Relaxed point defects in CoAl (Pm-3m)

Each is one defect in a periodic cell, named by the atoms that it adds and removes. Nearby atoms may have rearranged, and its site needn't be the most stable one. Unless it was free, the lattice is the bulk crystal's, which may come from another functional.

One interstitial H atom (Al4Co4H), relaxed in r2SCAN with the lattice free:
9
Lattice="5.7429 0 0 8.6143 2.8719 -2.8685 8.6143 2.8719 2.8685" pbc="T T T"
Al 15.69 4.298 -1.417
Al 18.585 4.298 -1.417
H 8.523 1.426 0.005
Co 11.394 2.862 0.005
Co 14.266 2.945 0.005
Co 20.009 5.652 0.005
Co 22.88 5.735 0.005
Al 15.69 4.298 1.427
Al 18.585 4.298 1.427
